Relaxed structures: Pnma Ni2Ge(001) on R-3m YOF(01-12)

4 cells of Ni2Ge(001) on 3 of YOF(01-12), with [010] along [2-1-10]; the film is strained by +0.0% and −1.4% in the plane and +0.8% along its normal. The learned potential PET-MAD placed the film on the substrate, for up to three pairs of terminations. DFT then relaxed up to 6 Å on each side of the interface, with the rest of the substrate held and the rest of the film rigid, and the same atoms of each slab alone.

The interface (36 F, 32 Ge, 64 Ni, 36 O and 36 Y atoms), relaxed in r2SCAN+rVV10:
204
Lattice="3.786 0 0 0 19.9408 0 0 0 46.08" pbc="T T F"
F 1.893 1.251 6.848
F 1.893 7.898 6.848
F 1.893 14.545 6.848
O 0.002 4.604 6.989
O 0.002 11.251 6.989
O 0.002 17.898 6.989
Y 0.003 2.542 7.736
Y 0.003 9.189 7.736
Y 0.003 15.836 7.736
Y 1.894 5.513 7.752
Y 1.894 12.16 7.752
Y 1.894 18.807 7.752
F 0 0.275 8.467
F 0 6.922 8.467
F 0 13.569 8.467
O 1.895 3.366 8.576
O 1.895 10.013 8.576
O 1.895 16.66 8.576
O 1.894 5.735 10.006
O 1.894 12.382 10.006
O 1.894 19.029 10.006
F 0.003 2.275 10.089
F 0.003 8.922 10.089
F 0.003 15.569 10.089
Y 1.893 3.607 10.793
Y 1.893 10.254 10.793
Y 1.893 16.901 10.793
Y 0 6.622 10.867
Y 0 13.269 10.867
Y 0 19.916 10.867
F 1.894 1.315 11.563
O 0 4.492 11.639
F 1.894 7.962 11.563
O 0 11.139 11.639
F 1.894 14.609 11.563
O 0 17.786 11.639
O 0 0.181 13.137
O 0 6.828 13.137
O 0 13.475 13.137
F 1.893 3.334 13.196
F 1.893 9.981 13.196
F 1.893 16.628 13.196
Y 0 4.681 13.884
Y 0 11.328 13.884
Y 0 17.975 13.884
Y 1.893 1.065 13.986
Y 1.893 7.712 13.986
Y 1.893 14.359 13.986
F 0 2.412 14.674
O 1.893 5.565 14.733
F 0 9.059 14.674
O 1.893 12.212 14.733
F 0 15.706 14.674
O 1.893 18.859 14.733
O 1.893 1.259 16.233
O 1.893 7.906 16.233
O 1.893 14.553 16.233
F 0 4.412 16.292
F 0 11.059 16.292
F 0 17.706 16.292
Y 1.893 5.76 16.98
Y 1.893 12.406 16.98
Y 1.893 19.053 16.98
Y 0 2.143 17.082
Y 0 8.79 17.082
Y 0 15.437 17.082
F 1.893 3.49 17.771
O 0 6.644 17.83
F 1.893 10.137 17.771
O 0 13.291 17.83
F 1.893 16.784 17.771
O 0 19.938 17.83
O 0 2.345 19.329
O 0 9 19.336
O 0 15.627 19.337
F 1.893 5.484 19.387
F 1.893 12.134 19.396
F 1.893 18.769 19.411
Y 0 0.204 20.064
Y 0 6.838 20.081
Y 0 13.497 20.101
Y 1.893 3.23 20.188
Y 1.893 9.864 20.173
Y 1.893 16.477 20.203
O 1.893 1.084 20.907
F 0 4.58 20.897
O 1.893 7.713 20.914
F 0 11.271 20.922
F 3.786 17.815 20.901
O 1.893 14.364 20.961
O 1.893 3.418 22.422
O 1.893 10.014 22.387
F 0 19.852 22.407
F 0 6.618 22.467
F 0 13.411 22.545
O 1.893 16.635 22.485
Y 1.893 1.244 23.149
Y 1.893 7.905 23.172
Y 3.785 10.94 23.234
Y 3.785 17.655 23.238
Y 0 4.304 23.287
Y 1.893 14.548 23.303
F 1.892 12.256 23.695
F 1.893 18.936 23.74
F 1.893 5.655 23.843
O 0 2.125 23.897
O 0 8.837 24.009
O 0 15.467 24.339
Ni 0 1.882 25.765
Ni 0 16.72 25.845
Ni 3.785 6.718 25.923
Ni 3.785 9.282 25.911
Ni 3.785 11.708 26.013
Ni 0 14.333 26.064
Ni 0.001 19.345 26.243
Ni 3.786 4.393 26.367
Ge 1.894 18.04 26.548
Ge 1.893 3.107 26.642
Ge 1.893 13.039 26.586
Ge 1.892 8.068 26.678
Ni 1.892 10.569 27.027
Ni 1.894 0.793 27.129
Ni 1.892 5.768 27.199
Ni 1.893 15.712 27.167
Ni 3.785 2.497 28.115
Ni 3.785 7.638 28.119
Ni 0 12.743 28.117
Ni 0.002 17.55 28.087
Ge 3.785 10.263 28.324
Ge 0.001 0.2 28.434
Ge 0 15.209 28.409
Ge 3.785 5.291 28.517
Ni 1.892 8.986 29.148
Ni 1.893 3.947 29.151
Ni 1.893 13.985 29.203
Ni 1.894 18.907 29.174
Ni 1.893 11.477 29.594
Ni 1.893 1.444 29.695
Ni 1.893 6.466 29.736
Ni 1.893 16.431 29.7
Ge 0 2.747 30.418
Ge 3.786 7.787 30.425
Ge 0 12.706 30.427
Ge 0 17.7 30.419
Ni 0 0.096 30.81
Ni 0 5.067 30.838
Ni 0 10.131 30.759
Ni 0 15.053 30.8
Ni 1.893 3.367 31.659
Ni 1.893 8.352 31.659
Ni 1.893 13.337 31.659
Ni 1.893 18.323 31.659
Ge 1.893 0.695 32.061
Ge 1.893 5.681 32.061
Ge 1.893 10.666 32.061
Ge 1.893 15.651 32.061
Ni 3.785 1.979 32.739
Ni 3.785 6.964 32.739
Ni 3.785 11.949 32.739
Ni 3.785 16.934 32.739
Ni 0 4.471 33.339
Ni 0 9.456 33.339
Ni 0 14.441 33.339
Ni 0 19.427 33.339
Ge 1.893 3.188 34.019
Ge 1.893 8.173 34.019
Ge 1.893 13.159 34.019
Ge 1.893 18.144 34.019
Ni 1.892 0.878 34.397
Ni 1.892 5.864 34.397
Ni 1.892 10.849 34.397
Ni 1.892 15.834 34.397
Ni 0 2.592 35.299
Ni 0 7.577 35.299
Ni 0 12.562 35.299
Ni 0 17.548 35.299
Ge 0 0.255 35.672
Ge 0 5.24 35.672
Ge 0 10.225 35.672
Ge 0 15.21 35.672
Ni 1.894 3.973 36.35
Ni 1.894 8.958 36.35
Ni 1.894 13.944 36.35
Ni 1.894 18.929 36.35
Ni 1.894 1.473 36.848
Ni 1.894 6.458 36.848
Ni 1.894 11.443 36.848
Ni 1.894 16.428 36.848
Ge 0.001 2.629 37.718
Ge 0.001 7.614 37.718
Ge 0.001 12.599 37.718
Ge 0.001 17.584 37.718
Ni 0.001 0.023 38.042
Ni 0.001 5.008 38.042
Ni 0.001 9.994 38.042
Ni 0.001 14.979 38.042
Ni 1.893 3.374 38.785
Ni 1.893 8.359 38.785
Ni 1.893 13.344 38.785
Ni 1.893 18.33 38.785
Ge 1.895 0.849 39.231
Ge 1.895 5.834 39.231
Ge 1.895 10.819 39.231
Ge 1.895 15.804 39.231

The strained slab of Pnma Ni2Ge(001) alone (32 Ge and 64 Ni atoms), relaxed in r2SCAN+rVV10:
96
Lattice="3.786 0 0 0 19.9408 0 0 0 26.88" pbc="T T F"
Ni 0.001 1.821 6.763
Ni 0.001 6.807 6.763
Ni 0.001 11.792 6.763
Ni 0.001 16.777 6.763
Ni 0.001 4.453 7.151
Ni 0.001 9.438 7.151
Ni 0.001 14.424 7.151
Ni 0.001 19.409 7.151
Ge 1.894 3.129 7.34
Ge 1.894 8.115 7.34
Ge 1.894 13.1 7.34
Ge 1.894 18.085 7.34
Ni 1.894 0.846 8.03
Ni 1.894 5.831 8.03
Ni 1.894 10.816 8.03
Ni 1.894 15.802 8.03
Ni 0.001 2.621 8.993
Ni 0.001 7.606 8.993
Ni 0.001 12.591 8.993
Ni 0.001 17.576 8.993
Ge 0.001 0.27 9.326
Ge 0.001 5.255 9.326
Ge 0.001 10.24 9.326
Ge 0.001 15.225 9.326
Ni 1.894 3.977 10.042
Ni 1.894 8.962 10.042
Ni 1.894 13.947 10.042
Ni 1.894 18.933 10.042
Ni 1.893 1.476 10.575
Ni 1.893 6.462 10.575
Ni 1.893 11.447 10.575
Ni 1.893 16.432 10.575
Ge 0 2.775 11.301
Ge 0 7.76 11.301
Ge 0 12.745 11.301
Ge 0 17.73 11.301
Ni 0 0.121 11.698
Ni 0 5.107 11.698
Ni 0 10.092 11.698
Ni 0 15.077 11.698
Ni 1.893 3.398 12.542
Ni 1.893 8.383 12.542
Ni 1.893 13.368 12.542
Ni 1.893 18.353 12.542
Ge 1.893 0.726 12.944
Ge 1.893 5.711 12.944
Ge 1.893 10.697 12.944
Ge 1.893 15.682 12.944
Ni 3.786 2.01 13.623
Ni 3.786 6.995 13.623
Ni 3.786 11.98 13.623
Ni 3.786 16.965 13.623
Ni 0 4.502 14.223
Ni 0 9.487 14.223
Ni 0 14.472 14.223
Ni 0 19.457 14.223
Ge 1.893 3.219 14.902
Ge 1.893 8.204 14.902
Ge 1.893 13.189 14.902
Ge 1.893 18.174 14.902
Ni 1.892 0.909 15.28
Ni 1.892 5.894 15.28
Ni 1.892 10.88 15.28
Ni 1.892 15.865 15.28
Ni 0 2.623 16.182
Ni 0 7.608 16.182
Ni 0 12.593 16.182
Ni 0 17.578 16.182
Ge 0 0.285 16.556
Ge 0 5.271 16.556
Ge 0 10.256 16.556
Ge 0 15.241 16.556
Ni 1.894 4.004 17.233
Ni 1.894 8.989 17.233
Ni 1.894 13.974 17.233
Ni 1.894 18.959 17.233
Ni 1.894 1.503 17.732
Ni 1.894 6.489 17.732
Ni 1.894 11.474 17.732
Ni 1.894 16.459 17.732
Ge 0.001 2.659 18.601
Ge 0.001 7.644 18.601
Ge 0.001 12.63 18.601
Ge 0.001 17.615 18.601
Ni 0.001 0.054 18.926
Ni 0.001 5.039 18.926
Ni 0.001 10.024 18.926
Ni 0.001 15.009 18.926
Ni 1.894 3.405 19.669
Ni 1.894 8.39 19.669
Ni 1.894 13.375 19.669
Ni 1.894 18.36 19.669
Ge 1.895 0.88 20.114
Ge 1.895 5.865 20.114
Ge 1.895 10.85 20.114
Ge 1.895 15.835 20.114

The interface (36 F, 32 Ge, 64 Ni, 36 O and 36 Y atoms), relaxed in r2SCAN+rVV10:
204
Lattice="3.786 0 0 0 19.9408 0 0 0 46.08" pbc="T T F"
F 1.893 1.251 6.8
F 1.893 7.898 6.8
F 1.893 14.545 6.8
O 0.002 4.604 6.942
O 0.002 11.251 6.942
O 0.002 17.898 6.942
Y 0.003 2.542 7.688
Y 1.894 5.513 7.704
Y 0.003 9.189 7.688
Y 1.894 12.16 7.704
Y 0.003 15.836 7.688
Y 1.894 18.807 7.704
F 0 0.275 8.419
F 0 6.922 8.419
F 0 13.569 8.419
O 1.895 3.366 8.528
O 1.895 10.013 8.528
O 1.895 16.66 8.528
F 0.003 2.275 10.042
O 1.894 5.735 9.958
F 0.003 8.922 10.042
O 1.894 12.382 9.958
F 0.003 15.569 10.042
O 1.894 19.029 9.958
Y 1.893 3.607 10.745
Y 1.893 10.254 10.745
Y 1.893 16.901 10.745
Y 0 6.622 10.819
Y 0 13.269 10.819
Y 0 19.916 10.819
F 1.894 1.315 11.515
F 1.894 7.962 11.515
F 1.894 14.609 11.515
O 0 4.492 11.591
O 0 11.139 11.591
O 0 17.786 11.591
O 0 0.181 13.089
F 1.893 3.334 13.148
O 0 6.828 13.089
F 1.893 9.981 13.148
O 0 13.475 13.089
F 1.893 16.628 13.148
Y 0 4.681 13.836
Y 0 11.328 13.836
Y 0 17.975 13.836
Y 1.893 1.065 13.938
Y 1.893 7.712 13.938
Y 1.893 14.359 13.938
F 0 2.412 14.626
F 0 9.059 14.626
F 0 15.706 14.626
O 1.893 5.565 14.685
O 1.893 12.212 14.685
O 1.893 18.859 14.685
O 1.893 1.259 16.185
F 0 4.412 16.244
O 1.893 7.906 16.185
F 0 11.059 16.244
O 1.893 14.553 16.185
F 0 17.706 16.244
Y 1.893 5.76 16.933
Y 1.893 12.406 16.933
Y 1.893 19.053 16.933
Y 0 2.143 17.035
Y 0 8.79 17.035
Y 0 15.437 17.035
F 1.893 3.49 17.723
F 1.893 10.137 17.723
F 1.893 16.784 17.723
O 0 6.644 17.782
O 0 13.291 17.782
O 0 19.938 17.782
O 3.785 2.353 19.28
O 3.785 8.993 19.305
O 3.786 15.621 19.276
F 1.893 18.789 19.331
F 1.893 5.49 19.353
F 1.893 12.118 19.367
Y 3.785 0.199 20.019
Y 3.785 6.839 20.033
Y 1.892 3.206 20.138
Y 3.785 13.499 20.057
Y 1.893 16.502 20.113
Y 1.892 9.868 20.169
F 3.785 17.866 20.788
O 1.892 1.08 20.864
F 3.785 4.571 20.871
O 1.892 7.712 20.897
F 3.785 11.229 20.908
O 1.892 14.372 20.898
O 1.892 16.713 22.317
O 1.892 3.376 22.384
F 3.785 6.611 22.438
O 1.891 10.004 22.428
F 3.785 19.892 22.367
F 3.785 13.325 22.471
Y 1.891 1.217 23.145
Y 1.891 7.857 23.137
Y 3.785 17.652 23.133
Y 3.785 4.247 23.216
Y 1.892 14.632 23.187
Y 3.784 10.999 23.265
F 1.892 18.922 23.74
F 1.893 5.603 23.794
F 1.892 12.295 23.75
O 3.785 2.095 23.952
O 3.785 15.62 23.979
O 3.784 8.765 24.067
Ni 3.782 1.647 25.866
Ni 3.783 16.227 25.86
Ge 3.779 8.886 26.016
Ni 3.776 6.386 26.069
Ni 3.778 11.374 26.163
Ge 3.779 18.685 26.214
Ge 3.78 13.688 26.27
Ge 3.776 3.931 26.35
Ni 1.886 0.074 26.968
Ni 1.886 10.051 27.011
Ni 1.883 5.14 27.123
Ni 1.884 7.648 27.097
Ni 1.887 14.951 27.067
Ni 1.885 17.523 27.371
Ni 1.885 2.64 27.467
Ni 1.885 12.523 27.524
Ge 3.778 1.26 28.144
Ge 3.779 16.245 28.177
Ge 3.777 6.375 28.313
Ge 3.778 11.245 28.404
Ni 3.777 8.831 28.579
Ni 3.778 18.861 28.611
Ni 3.777 4.002 28.687
Ni 3.778 13.9 28.669
Ni 1.885 0.667 29.457
Ni 1.884 5.634 29.536
Ni 1.885 10.569 29.517
Ni 1.885 15.645 29.481
Ge 1.884 8.275 29.848
Ge 1.885 18.27 29.845
Ge 1.884 3.282 29.863
Ge 1.885 13.315 29.893
Ni 3.777 2.043 30.544
Ni 3.777 7.045 30.598
Ni 3.778 12.045 30.631
Ni 3.778 17.015 30.555
Ni 3.777 19.5 31.145
Ni 3.777 4.534 31.182
Ni 3.777 9.528 31.155
Ni 3.777 14.53 31.174
Ge 1.884 0.832 31.848
Ge 1.884 5.818 31.848
Ge 1.884 10.803 31.848
Ge 1.884 15.788 31.848
Ni 1.884 3.146 32.251
Ni 1.884 8.131 32.251
Ni 1.884 13.116 32.251
Ni 1.884 18.101 32.251
Ni 3.776 1.453 33.1
Ni 3.776 6.438 33.1
Ni 3.776 11.424 33.1
Ni 3.776 16.409 33.1
Ge 3.777 3.767 33.503
Ge 3.777 8.752 33.503
Ge 3.777 13.737 33.503
Ge 3.777 18.723 33.503
Ni 1.883 0.065 34.181
Ni 1.883 5.051 34.181
Ni 1.883 10.036 34.181
Ni 1.883 15.021 34.181
Ni 1.885 2.54 34.724
Ni 1.885 7.525 34.724
Ni 1.885 12.51 34.724
Ni 1.885 17.495 34.724
Ge 3.778 1.299 35.496
Ge 3.778 6.285 35.496
Ge 3.778 11.27 35.496
Ge 3.778 16.255 35.496
Ni 3.778 3.956 35.827
Ni 3.778 8.942 35.827
Ni 3.778 13.927 35.827
Ni 3.778 18.912 35.827
Ni 1.885 0.691 36.734
Ni 1.885 5.677 36.734
Ni 1.885 10.662 36.734
Ni 1.885 15.647 36.734
Ge 1.885 3.286 37.033
Ge 1.885 8.271 37.033
Ge 1.885 13.256 37.033
Ge 1.885 18.241 37.033
Ni 3.778 2.03 37.979
Ni 3.778 7.015 37.979
Ni 3.778 12 37.979
Ni 3.778 16.985 37.979
Ni 3.779 4.552 38.267
Ni 3.779 9.537 38.267
Ni 3.779 14.522 38.267
Ni 3.779 19.507 38.267
Ge 1.887 0.773 39.163
Ge 1.887 5.758 39.163
Ge 1.887 10.743 39.163
Ge 1.887 15.728 39.163
Ni 1.887 3.201 39.266
Ni 1.887 8.186 39.266
Ni 1.887 13.171 39.266
Ni 1.887 18.157 39.266

The strained slab of Pnma Ni2Ge(001) alone (32 Ge and 64 Ni atoms), relaxed in r2SCAN+rVV10:
96
Lattice="3.786 0 0 0 19.9408 0 0 0 26.88" pbc="T T F"
Ni 3.775 1.475 6.844
Ni 3.774 6.46 6.844
Ni 3.775 11.446 6.844
Ni 3.774 16.431 6.844
Ge 3.774 3.882 6.941
Ge 3.774 8.867 6.941
Ge 3.774 13.853 6.942
Ge 3.774 18.838 6.941
Ni 1.881 0.123 7.824
Ni 1.881 5.108 7.824
Ni 1.881 10.093 7.824
Ni 1.881 15.078 7.824
Ni 1.881 2.651 8.121
Ni 1.881 7.636 8.119
Ni 1.881 12.621 8.121
Ni 1.881 17.606 8.12
Ge 3.774 1.358 9.074
Ge 3.774 6.344 9.073
Ge 3.774 11.328 9.074
Ge 3.774 16.314 9.074
Ni 3.774 3.951 9.385
Ni 3.774 8.935 9.385
Ni 3.774 13.922 9.385
Ni 3.774 18.907 9.385
Ni 1.881 0.674 10.273
Ni 1.881 5.659 10.273
Ni 1.881 10.643 10.273
Ni 1.881 15.629 10.273
Ge 1.881 3.338 10.627
Ge 1.881 8.323 10.627
Ge 1.881 13.308 10.627
Ge 1.881 18.293 10.627
Ni 3.774 2.095 11.354
Ni 3.774 7.08 11.354
Ni 3.774 12.065 11.354
Ni 3.774 17.05 11.354
Ni 3.774 4.576 11.932
Ni 3.774 9.561 11.931
Ni 3.774 14.546 11.931
Ni 3.774 19.531 11.931
Ge 1.881 0.86 12.618
Ge 1.881 5.846 12.618
Ge 1.881 10.831 12.618
Ge 1.881 15.816 12.618
Ni 1.881 3.174 13.021
Ni 1.881 8.159 13.021
Ni 1.881 13.144 13.021
Ni 1.881 18.129 13.021
Ni 3.773 1.481 13.871
Ni 3.773 6.466 13.871
Ni 3.773 11.452 13.871
Ni 3.773 16.437 13.871
Ge 3.774 3.795 14.273
Ge 3.774 8.78 14.273
Ge 3.774 13.765 14.273
Ge 3.774 18.751 14.273
Ni 1.88 0.093 14.951
Ni 1.88 5.079 14.951
Ni 1.88 10.064 14.951
Ni 1.88 15.049 14.951
Ni 1.882 2.568 15.494
Ni 1.882 7.553 15.494
Ni 1.882 12.538 15.494
Ni 1.882 17.523 15.494
Ge 3.775 1.327 16.266
Ge 3.775 6.312 16.266
Ge 3.775 11.298 16.266
Ge 3.775 16.283 16.266
Ni 3.775 3.984 16.597
Ni 3.775 8.97 16.597
Ni 3.775 13.955 16.597
Ni 3.775 18.94 16.597
Ni 1.881 0.719 17.505
Ni 1.881 5.705 17.505
Ni 1.881 10.69 17.505
Ni 1.881 15.675 17.505
Ge 1.882 3.314 17.803
Ge 1.882 8.299 17.803
Ge 1.882 13.284 17.803
Ge 1.882 18.269 17.803
Ni 3.775 2.058 18.749
Ni 3.775 7.043 18.749
Ni 3.775 12.028 18.749
Ni 3.775 17.013 18.749
Ni 3.775 4.58 19.037
Ni 3.775 9.565 19.037
Ni 3.775 14.55 19.037
Ni 3.775 19.535 19.037
Ge 1.884 0.801 19.933
Ge 1.884 5.786 19.933
Ge 1.884 10.771 19.933
Ge 1.884 15.756 19.933
Ni 1.884 3.229 20.036
Ni 1.884 8.214 20.036
Ni 1.884 13.199 20.036
Ni 1.884 18.184 20.036

The interface (36 F, 32 Ge, 64 Ni, 36 O and 36 Y atoms), relaxed in r2SCAN+rVV10:
204
Lattice="3.786 0 0 0 19.9408 0 0 0 46.08" pbc="T T F"
F 1.893 1.251 6.787
F 1.893 7.898 6.787
F 1.893 14.545 6.787
O 0.002 4.604 6.929
O 0.002 11.251 6.929
O 0.002 17.898 6.929
Y 0.003 2.542 7.675
Y 1.894 5.513 7.691
Y 0.003 9.189 7.675
Y 1.894 12.16 7.691
Y 0.003 15.836 7.675
Y 1.894 18.807 7.691
F 0 0.275 8.406
F 0 6.922 8.406
F 0 13.569 8.406
O 1.895 3.366 8.516
O 1.895 10.013 8.516
O 1.895 16.66 8.516
O 1.894 5.735 9.945
O 1.894 12.382 9.945
O 1.894 19.029 9.945
F 0.003 2.275 10.029
F 0.003 8.922 10.029
F 0.003 15.569 10.029
Y 1.893 3.607 10.732
Y 1.893 10.254 10.732
Y 1.893 16.901 10.732
Y 0 6.622 10.806
Y 0 13.269 10.806
Y 0 19.916 10.806
F 1.894 1.315 11.502
F 1.894 7.962 11.502
F 1.894 14.609 11.502
O 0 4.492 11.579
O 0 11.139 11.579
O 0 17.786 11.579
O 0 0.181 13.076
F 1.893 3.334 13.135
O 0 6.828 13.076
F 1.893 9.981 13.135
O 0 13.475 13.076
F 1.893 16.628 13.135
Y 0 4.681 13.823
Y 0 11.328 13.823
Y 0 17.975 13.823
Y 1.893 1.065 13.925
Y 1.893 7.712 13.925
Y 1.893 14.359 13.925
F 0 2.412 14.613
F 0 9.059 14.613
F 0 15.706 14.613
O 1.893 5.565 14.673
O 1.893 12.212 14.673
O 1.893 18.859 14.673
O 1.893 1.259 16.172
F 0 4.412 16.232
O 1.893 7.906 16.172
F 0 11.059 16.232
O 1.893 14.553 16.172
F 0 17.706 16.232
Y 1.893 5.76 16.92
Y 1.893 12.406 16.92
Y 1.893 19.053 16.92
Y 0 2.143 17.022
Y 0 8.79 17.022
Y 0 15.437 17.022
F 1.893 3.49 17.71
F 1.893 10.137 17.71
F 1.893 16.784 17.71
O 0 6.644 17.769
O 0 13.291 17.769
O 0 19.938 17.769
O 0 2.346 19.262
F 1.893 5.486 19.33
O 0 9.002 19.288
O 0 15.623 19.267
F 1.893 18.781 19.323
F 1.893 12.114 19.351
Y 0 0.194 20.01
Y 0 6.832 19.998
Y 1.893 3.195 20.119
Y 1.893 9.881 20.141
Y 0 13.506 20.052
Y 1.893 16.494 20.112
F 0 4.561 20.839
O 1.893 7.71 20.848
F 0 17.865 20.797
O 1.893 1.079 20.852
F 0 11.252 20.915
O 1.893 14.363 20.894
O 1.893 16.676 22.319
F 0 19.921 22.347
O 1.893 3.355 22.376
F 0 6.607 22.381
O 1.893 9.996 22.389
F 0 13.371 22.485
Y 1.893 7.842 23.049
Y 1.893 1.213 23.14
Y 0 17.647 23.133
Y 0 4.241 23.191
Y 3.785 11.013 23.245
Y 1.893 14.639 23.22
F 1.893 18.909 23.636
F 1.893 5.627 23.747
F 1.892 12.249 23.687
O 0 2.055 24.037
O 0 8.765 23.98
O 0 15.672 24.067
Ge 3.785 8.881 25.873
Ge 3.785 13.554 25.948
Ni 3.785 1.552 26.013
Ni 3.785 16.088 26.044
Ge 3.785 18.961 25.95
Ge 3.784 4.142 26.113
Ni 3.785 6.467 26.457
Ni 3.785 11.152 26.46
Ni 1.892 14.496 27.042
Ni 1.892 9.564 27.062
Ni 1.892 19.661 27.108
Ni 1.891 4.73 27.283
Ge 1.892 16.887 27.279
Ge 1.892 2.039 27.356
Ge 1.891 7.035 27.549
Ge 1.892 11.925 27.534
Ni 3.785 18.107 28.165
Ni 3.784 3.178 28.254
Ni 3.785 8.249 28.302
Ni 3.785 13.143 28.299
Ni 3.785 0.688 28.621
Ni 3.785 15.658 28.594
Ni 3.784 5.681 28.891
Ni 3.784 10.7 28.911
Ge 1.892 14.443 29.431
Ge 1.892 19.359 29.436
Ge 1.891 9.429 29.492
Ge 1.891 4.363 29.56
Ni 1.892 2.002 29.799
Ni 1.891 17.001 29.781
Ni 1.891 7.097 29.887
Ni 1.891 12.12 29.906
Ni 3.784 13.854 30.729
Ni 3.784 18.769 30.702
Ni 3.784 3.755 30.77
Ni 3.784 8.826 30.774
Ge 3.784 1.445 31.079
Ge 3.784 16.454 31.08
Ge 3.784 6.515 31.152
Ge 3.784 11.531 31.161
Ni 1.891 0.233 31.814
Ni 1.891 5.218 31.814
Ni 1.891 10.204 31.814
Ni 1.891 15.189 31.814
Ni 1.891 2.726 32.412
Ni 1.891 7.711 32.412
Ni 1.891 12.696 32.412
Ni 1.891 17.682 32.412
Ge 3.784 4.009 33.092
Ge 3.784 8.994 33.092
Ge 3.784 13.979 33.092
Ge 3.784 18.965 33.092
Ni 3.784 1.337 33.494
Ni 3.784 6.322 33.494
Ni 3.784 11.307 33.494
Ni 3.784 16.292 33.494
Ni 1.89 4.63 34.344
Ni 1.89 9.615 34.344
Ni 1.89 14.6 34.344
Ni 1.89 19.585 34.344
Ge 1.891 1.975 34.732
Ge 1.891 6.96 34.732
Ge 1.891 11.946 34.732
Ge 1.891 16.931 34.732
Ni 3.783 3.264 35.46
Ni 3.783 8.249 35.46
Ni 3.783 13.234 35.46
Ni 3.783 18.22 35.46
Ni 3.785 0.78 36.005
Ni 3.785 5.766 36.005
Ni 3.785 10.751 36.005
Ni 3.785 15.736 36.005
Ge 1.891 4.483 36.701
Ge 1.891 9.468 36.701
Ge 1.891 14.453 36.701
Ge 1.891 19.438 36.701
Ni 1.893 2.16 37.04
Ni 1.893 7.145 37.04
Ni 1.893 12.13 37.04
Ni 1.893 17.116 37.04
Ni 3.784 3.913 37.999
Ni 3.784 8.899 37.999
Ni 3.784 13.884 37.999
Ni 3.784 18.869 37.999
Ge 3.785 1.626 38.687
Ge 3.785 6.611 38.687
Ge 3.785 11.596 38.687
Ge 3.785 16.581 38.687
Ni 1.892 0.328 38.859
Ni 1.892 5.313 38.859
Ni 1.892 10.298 38.859
Ni 1.892 15.284 38.859
Ni 1.891 2.94 39.272
Ni 1.891 7.925 39.272
Ni 1.891 12.91 39.272
Ni 1.891 17.895 39.272

The strained slab of Pnma Ni2Ge(001) alone (32 Ge and 64 Ni atoms), relaxed in r2SCAN+rVV10:
96
Lattice="3.786 0 0 0 19.9408 0 0 0 26.88" pbc="T T F"
Ge 3.782 3.848 6.728
Ge 3.782 8.834 6.728
Ge 3.782 13.817 6.728
Ge 3.782 18.806 6.727
Ni 3.782 1.254 7.22
Ni 3.782 6.236 7.222
Ni 3.782 11.223 7.221
Ni 3.782 16.205 7.223
Ni 1.889 4.635 7.973
Ni 1.889 9.621 7.973
Ni 1.889 14.605 7.973
Ni 1.889 19.592 7.972
Ge 1.889 2.017 8.269
Ge 1.889 7.002 8.269
Ge 1.889 11.987 8.27
Ge 1.889 16.972 8.268
Ni 3.782 3.201 9.091
Ni 3.782 8.186 9.09
Ni 3.782 13.171 9.091
Ni 3.782 18.156 9.089
Ni 3.782 0.693 9.658
Ni 3.782 5.679 9.661
Ni 3.782 10.664 9.66
Ni 3.782 15.649 9.661
Ge 1.889 4.409 10.326
Ge 1.889 9.395 10.326
Ge 1.889 14.38 10.326
Ge 1.889 19.365 10.325
Ni 1.889 2.072 10.682
Ni 1.889 7.058 10.682
Ni 1.889 12.043 10.682
Ni 1.889 17.029 10.682
Ni 3.782 3.81 11.596
Ni 3.782 8.796 11.596
Ni 3.782 13.781 11.596
Ni 3.782 18.767 11.595
Ge 3.782 1.498 11.968
Ge 3.782 6.484 11.969
Ge 3.782 11.469 11.969
Ge 3.782 16.455 11.969
Ni 1.889 0.218 12.661
Ni 1.889 5.203 12.661
Ni 1.889 10.188 12.661
Ni 1.889 15.173 12.661
Ni 1.888 2.711 13.259
Ni 1.888 7.696 13.259
Ni 1.888 12.681 13.259
Ni 1.888 17.666 13.259
Ge 3.781 3.993 13.938
Ge 3.781 8.979 13.938
Ge 3.781 13.964 13.938
Ge 3.781 18.949 13.938
Ni 3.782 1.321 14.341
Ni 3.782 6.306 14.341
Ni 3.782 11.292 14.341
Ni 3.782 16.277 14.341
Ni 1.888 4.614 15.191
Ni 1.888 9.599 15.191
Ni 1.888 14.585 15.191
Ni 1.888 19.57 15.191
Ge 1.888 1.96 15.579
Ge 1.888 6.945 15.579
Ge 1.888 11.93 15.579
Ge 1.888 16.915 15.579
Ni 3.78 3.248 16.307
Ni 3.78 8.234 16.307
Ni 3.78 13.219 16.307
Ni 3.78 18.204 16.307
Ni 3.783 0.765 16.852
Ni 3.783 5.75 16.852
Ni 3.783 10.735 16.852
Ni 3.783 15.72 16.852
Ge 1.889 4.467 17.548
Ge 1.889 9.452 17.548
Ge 1.889 14.437 17.548
Ge 1.889 19.423 17.548
Ni 1.89 2.144 17.886
Ni 1.89 7.129 17.886
Ni 1.89 12.115 17.886
Ni 1.89 17.1 17.886
Ni 3.782 3.898 18.846
Ni 3.782 8.883 18.846
Ni 3.782 13.868 18.846
Ni 3.782 18.853 18.846
Ge 3.783 1.61 19.533
Ge 3.783 6.596 19.533
Ge 3.783 11.581 19.533
Ge 3.783 16.566 19.533
Ni 1.889 0.312 19.705
Ni 1.889 5.298 19.705
Ni 1.889 10.283 19.705
Ni 1.889 15.268 19.705
Ni 1.888 2.924 20.118
Ni 1.888 7.91 20.118
Ni 1.888 12.895 20.118
Ni 1.888 17.88 20.118
